Relaxed surfaces of ZnSiN2 (P-42c)

Miller indices refer to the conventional cell with roughly a = 4.4 Å, c = 8.4 Å. A slab's termination, or an adsorbate's site, needn't be the most stable one. Unless it was free, the lattice is the bulk crystal's, which may come from another functional.

A (110) slab (32 N, 16 Si and 16 Zn atoms), relaxed in r2SCAN with the first 32 atoms held:
64
Lattice="6.2415 0 0 0 8.37 0 0 0 25.1723" pbc="T T F"
N 3.294 1.032 10.091
N 2.948 5.217 10.091
Zn 1.56 2.092 10.227
Si 4.681 2.092 10.227
Si 1.56 6.277 10.227
Zn 4.681 6.277 10.227
N 6.069 1.032 10.364
N 0.173 5.217 10.364
N 4.818 3.153 11.615
N 1.424 7.338 11.615
Si 0 0 11.788
Zn 3.121 0 11.788
Si 0 4.185 11.788
Zn 3.121 4.185 11.788
N 1.424 3.153 11.961
N 4.818 7.338 11.961
N 0.173 1.032 13.212
N 6.069 5.217 13.212
Si 1.56 2.092 13.348
Zn 4.681 2.092 13.348
Zn 1.56 6.277 13.348
Si 4.681 6.277 13.348
N 2.948 1.032 13.485
N 3.294 5.217 13.485
N 1.697 3.153 14.736
N 4.544 7.338 14.736
Zn 0 0 14.909
Si 3.121 0 14.909
Zn 0 4.185 14.909
Si 3.121 4.185 14.909
N 4.544 3.153 15.082
N 1.697 7.338 15.082
N 0.126 1.266 6.933
N 6.115 5.451 6.933
N 2.954 0.961 7.24
Zn 4.645 1.929 7.193
N 3.288 5.146 7.24
Zn 1.597 6.114 7.193
Si 1.563 1.888 7.367
Si 4.678 6.073 7.367
Zn 0.014 0.029 8.546
N 1.703 3.198 8.46
Zn 6.228 4.214 8.546
N 4.539 7.383 8.46
Si 3.139 4.174 8.663
Si 3.103 8.359 8.663
N 4.55 3.162 8.843
N 1.691 7.347 8.843
N 3.29 1.026 16.351
N 2.952 5.211 16.351
Si 4.654 2.097 16.493
Si 1.587 6.282 16.493
N 6.092 1.084 16.61
Zn 1.6 2.09 16.56
N 0.15 5.269 16.61
Zn 4.641 6.275 16.56
Si 0.051 3.962 17.747
Si 6.191 8.147 17.747
N 4.801 3.183 17.843
N 1.441 7.368 17.843
Zn 3.07 3.998 17.991
Zn 3.171 8.183 17.991
N 1.402 3.203 18.28
N 4.839 7.388 18.28

A (110) slab (32 N, 16 Si and 16 Zn atoms), relaxed in r2SCAN:
64
Lattice="6.2415 0 0 0 8.37 0 0 0 26.7689" pbc="T T F"
N 1.415 7.461 6.767
Zn 3.082 8.118 7.147
N 4.805 7.429 7.332
Si 0.065 8.126 7.376
Zn 1.584 5.931 8.146
N 0.16 1.257 8.341
Si 4.692 6.226 8.638
N 3.294 5.189 8.745
N 6.11 5.374 8.659
N 2.988 1.004 8.83
Zn 4.694 2.043 8.882
Si 1.595 1.924 8.958
N 1.683 3.201 10.022
N 4.516 7.353 10.087
Si 3.131 4.263 10.175
Zn 6.222 4.302 10.199
Si 3.118 8.337 10.318
Zn 6.207 8.251 10.338
N 4.537 3.2 10.446
N 1.691 7.404 10.463
N 3.29 1.084 11.696
N 2.935 5.233 11.653
Si 4.676 2.144 11.841
Si 1.555 6.305 11.797
Zn 4.676 6.275 11.806
N 6.063 1.072 11.94
Zn 1.557 2.117 11.862
N 0.175 5.238 11.979
N 4.813 3.188 13.23
N 1.422 7.363 13.213
Si 0.001 0.031 13.382
Zn 3.111 0.039 13.403
Si 0.001 4.216 13.387
Zn 3.111 4.224 13.366
N 4.813 7.373 13.539
N 1.422 3.178 13.556
N 0.175 1.053 14.79
N 6.063 5.257 14.829
Zn 1.557 6.302 14.907
Si 4.676 6.329 14.928
Si 1.555 2.12 14.972
Zn 4.676 2.09 14.963
N 2.935 1.048 15.116
N 3.29 5.269 15.073
N 1.691 3.219 16.306
N 4.537 7.385 16.323
Zn 6.207 4.066 16.431
Si 3.118 4.152 16.451
Si 3.131 0.078 16.594
Zn 6.222 0.117 16.569
N 4.516 3.168 16.682
N 1.683 7.386 16.747
Si 1.595 6.109 17.811
N 2.988 5.189 17.938
Zn 4.694 6.228 17.887
N 3.294 1.004 18.024
N 6.11 1.189 18.11
Si 4.692 2.041 18.131
N 0.16 5.442 18.428
Zn 1.584 1.746 18.623
N 4.805 3.244 19.437
Si 0.065 3.941 19.393
Zn 3.082 3.933 19.622
N 1.415 3.276 20.002

A (102) slab (32 N, 16 Si and 16 Zn atoms), relaxed in r2SCAN with the first 32 atoms held:
64
Lattice="4.4134 0 0 0 12.1643 0 0 0 24.8701" pbc="T T F"
N 1.078 8.888 10.007
Si 2.207 1.117 10.147
Si 2.207 4.158 10.147
Zn 2.207 7.199 10.147
Si 2.207 10.24 10.147
N 1.322 11.77 10.12
N 1.322 2.628 10.175
N 1.078 5.51 10.288
N 3.336 4.226 11.505
N 3.091 1.064 11.658
Zn 0 2.557 11.666
Si 0 5.598 11.666
Zn 0 8.639 11.666
N 3.091 10.131 11.673
Zn 0 11.68 11.666
N 3.336 6.969 11.827
N 1.078 5.686 13.044
Si 2.207 0.955 13.184
Zn 2.207 3.996 13.184
Si 2.207 7.038 13.184
N 1.322 8.567 13.156
Si 2.207 10.079 13.184
N 1.322 11.59 13.212
N 1.078 2.307 13.325
N 3.336 1.024 14.542
Si 0 2.395 14.702
Zn 0 5.436 14.702
N 3.091 6.929 14.71
Zn 0 8.477 14.702
N 3.091 10.026 14.695
Zn 0 11.518 14.702
N 3.336 3.766 14.863
N 1.214 12.071 6.838
N 1.371 2.811 6.967
N 1.441 5.78 7.014
Si 2.198 4.266 7.2
N 1.066 8.671 7.21
Zn 2.017 10.405 7.191
Si 1.973 1.275 7.331
Si 2.006 7.3 7.423
N 3.382 7.4 8.432
Zn 0.026 11.829 8.502
N 3.131 1.188 8.628
Zn 0.008 2.729 8.61
Zn 0.032 5.72 8.572
Si 0.005 8.824 8.598
N 3.122 4.259 8.657
N 3.331 10.168 8.744
N 1.084 2.483 16.094
N 1.318 5.381 16.219
Si 2.21 9.881 16.25
Si 2.208 3.848 16.268
Si 2.254 6.872 16.285
N 1.33 8.383 16.264
Zn 2.217 0.848 16.41
N 1.147 11.267 16.39
Si 4.223 11.378 17.449
N 3.322 9.986 17.542
Zn 4.249 5.261 17.598
N 3.236 6.85 17.649
Zn 4.318 8.344 17.619
Zn 4.265 2.319 17.71
N 3.08 3.768 17.713
N 3.549 0.612 17.905

A (101) slab (48 N, 24 Si and 24 Zn atoms), relaxed in r2SCAN:
96
Lattice="8.8268 0 0 0 9.4623 0 0 0 25.6518" pbc="T T F"
Zn 0.097 4.425 7.232
Zn 2.281 0.959 7.276
N 2.98 2.817 7.342
N 7.626 3.19 7.472
N 1.053 7.729 7.592
N 5.39 7.669 7.615
Zn 8.587 1.674 8.042
Zn 4.501 1.921 8.023
Si 6.333 6.501 8.255
Si 2.043 6.588 8.255
N 1.496 4.964 8.359
N 5.774 4.941 8.477
N 7.751 0.105 8.65
N 3.378 0.181 8.687
Si 2.294 3.408 8.816
Si 4.437 8.275 8.845
Si 8.813 8.264 8.829
Si 6.704 3.565 8.871
N 7.76 6.87 9.186
N 1.308 2.01 9.349
N 5.83 2.085 9.334
N 3.345 6.92 9.277
Zn 4.394 5.312 9.84
Si 2.212 0.586 9.948
Si 6.646 0.59 9.856
Zn 8.807 5.365 9.924
N 1.074 8.735 10.198
N 5.487 8.771 10.198
N 3.09 3.896 10.322
N 7.539 3.936 10.393
Zn 8.823 2.448 10.872
Zn 4.446 2.455 10.858
Zn 2.195 7.239 10.949
Zn 6.606 7.24 10.922
N 3.102 1.004 11.403
N 7.496 0.997 11.373
N 1.086 5.641 11.537
N 5.491 5.644 11.537
Si 2.213 4.297 11.814
Si 6.627 4.318 11.839
Zn 8.823 9.056 11.839
Zn 4.432 9.048 11.851
N 1.327 2.87 12.347
N 5.735 2.879 12.356
N 3.348 7.52 12.55
N 7.753 7.526 12.566
Si 2.21 1.437 12.842
Si 6.623 1.435 12.81
Si 0.006 6.17 12.836
Si 4.42 6.164 12.816
N 3.339 4.808 13.085
N 7.762 4.814 13.102
N 5.74 0.001 13.305
N 1.322 9.455 13.295
Zn 0.019 3.286 13.801
Zn 4.41 3.278 13.812
Si 2.213 8.016 13.813
Si 6.626 8.036 13.837
N 1.078 6.69 14.115
N 5.5 6.693 14.115
N 7.516 1.868 14.249
N 3.083 1.874 14.279
Zn 2.193 5.094 14.73
Zn 6.608 5.094 14.702
Zn 0.032 0.417 14.794
Zn 4.409 0.424 14.78
N 3.125 8.398 15.259
N 7.503 8.438 15.33
N 1.073 3.563 15.454
N 5.487 3.599 15.454
Si 6.625 2.286 15.704
Zn 4.393 6.969 15.728
Si 2.232 2.281 15.796
Zn 8.808 7.022 15.812
N 1.417 0.786 16.318
N 5.722 0.861 16.302
N 7.758 5.414 16.375
N 3.347 5.463 16.466
Si 0.024 4.058 16.806
Si 4.4 4.069 16.823
Si 2.291 8.769 16.78
Si 6.708 8.925 16.836
N 7.792 2.69 16.965
N 3.338 2.766 17.001
N 1.36 7.392 17.175
N 5.909 7.369 17.293
Si 6.457 5.745 17.396
Si 1.92 5.833 17.397
Zn 0.088 0.951 17.628
Zn 4.174 1.198 17.61
N 0.976 4.665 18.037
N 5.466 4.605 18.06
N 3.212 9.144 18.18
N 7.394 0.055 18.31
Zn 6.694 1.913 18.376
Zn 4.511 7.909 18.42

A (111) slab (64 N, 32 Si and 32 Zn atoms), relaxed in r2SCAN with the first 46 atoms held:
128
Lattice="9.4623 0 0 -4.117 11.7846 0 0 0 25.6365" pbc="T T F"
N 7.517 4.424 10.925
N 5.459 10.316 10.925
Si 0.614 0.215 11.124
Zn -0.415 3.161 11.124
Si -1.444 6.107 11.124
Zn -2.474 9.053 11.124
N 4.817 4.805 11.356
N 2.758 10.698 11.356
N 5.642 2.154 11.612
N 3.583 8.046 11.612
Zn 7.196 0.861 11.855
Si 6.167 3.807 11.855
Zn 5.138 6.753 11.855
Si 4.108 9.7 11.855
N 1.871 5.757 12.063
N -0.188 11.649 12.063
N 2.876 2.513 12.387
N 0.818 8.405 12.387
Si 4.316 1.508 12.586
Zn 3.287 4.454 12.586
Si 2.257 7.4 12.586
Zn 1.228 10.346 12.586
N 1.001 0.533 12.818
N -1.058 6.425 12.818
N -0.005 3.121 13.074
N -2.063 9.013 13.074
Si 1.436 2.154 13.317
Zn 0.407 5.101 13.317
Si -0.623 8.047 13.317
Zn -1.652 10.993 13.317
N 6.692 3.846 13.525
N 4.634 9.738 13.525
N 7.517 1.118 13.849
N 5.459 7.01 13.849
Si 8.018 2.801 14.048
Zn 6.989 5.747 14.048
Si 5.959 8.693 14.048
Zn 4.93 11.64 14.048
N 4.817 1.5 14.28
N 2.758 7.392 14.28
N 3.583 4.741 14.537
N 1.525 10.633 14.537
Si 6.167 0.502 14.779
Zn 5.138 3.448 14.779
Si 4.108 6.394 14.779
Zn 3.079 9.34 14.779
N 3.298 1.359 7.051
N 1.968 3.942 7.23
N -0.028 9.663 7.232
Zn 0.167 11.603 7.488
Si 3.197 2.877 7.647
Zn 2.03 5.871 7.603
Zn 1.556 0.613 7.703
Si 1.145 8.579 7.728
N -0.657 4.631 7.799
N -2.688 10.515 7.807
N 0.124 1.858 8.048
Zn -0.55 6.457 8.102
N -1.931 7.742 8.062
Si 0.556 3.516 8.181
Si -1.481 9.385 8.189
Zn 5.053 10.143 8.614
N 6.972 2.337 8.746
Zn 7.096 4.235 8.656
N 5.604 5.537 8.676
N 4.909 8.237 8.695
N 3.554 11.415 8.676
Si 6.175 7.144 8.948
Si 8.251 1.241 8.956
N 3.963 3.262 9.125
N 1.929 9.106 9.141
N 2.847 5.878 9.469
N 0.804 11.727 9.462
Zn 5.338 1.885 9.591
Si 4.333 4.9 9.625
Zn 3.342 7.791 9.635
Si 2.279 10.779 9.625
N 1.027 3.83 9.936
N -1.026 9.717 9.932
N 2.048 0.536 10.162
N -0.001 6.437 10.157
Zn 2.44 2.475 10.359
Si 1.425 5.453 10.396
Zn 0.384 8.398 10.401
Si -0.646 11.357 10.372
N 8.772 1.25 10.664
N 6.715 7.143 10.656
N 1.862 2.448 15.014
N -0.196 8.318 15.022
N 0.763 5.136 15.333
N -1.227 11.019 15.333
Zn 3.271 1.167 15.42
Si 2.219 4.126 15.499
Si 0.194 9.958 15.497
Zn 1.274 7.062 15.59
N -1.025 3.115 15.77
N -3.105 9.033 15.791
N 5.376 11.612 16.076
N 7.274 5.655 16.186
Zn 0.42 1.83 16.34
Si -0.676 4.755 16.315
Si -2.626 10.636 16.315
N 4.6 6.464 16.445
Zn -1.72 7.629 16.35
N 6.705 0.516 16.517
Si 3.857 11.159 16.645
N 5.481 3.518 16.66
Zn 6.994 2.418 16.813
Zn 4.88 8.313 16.848
Si 5.729 5.236 17.081
N 3.446 9.593 17.067
N 2.671 4.082 17.162
N 0.687 10.011 17.166
Zn 5.008 0.134 17.624
N 1.676 7.34 17.741
Si 4.152 3.431 17.783
Zn 3.187 5.993 17.896
N -2.104 11.022 17.938
N 3.791 1.616 18.014
N -0.164 5.055 17.957
Si 1.951 9.144 18.095
Si 2.213 0.902 18.212
Si 0.111 6.71 18.151
N 0.848 1.805 18.331
Zn 1.082 3.664 18.306
N -1.183 7.708 18.324
Zn -0.912 9.553 18.359
N 4.794 4.882 18.575
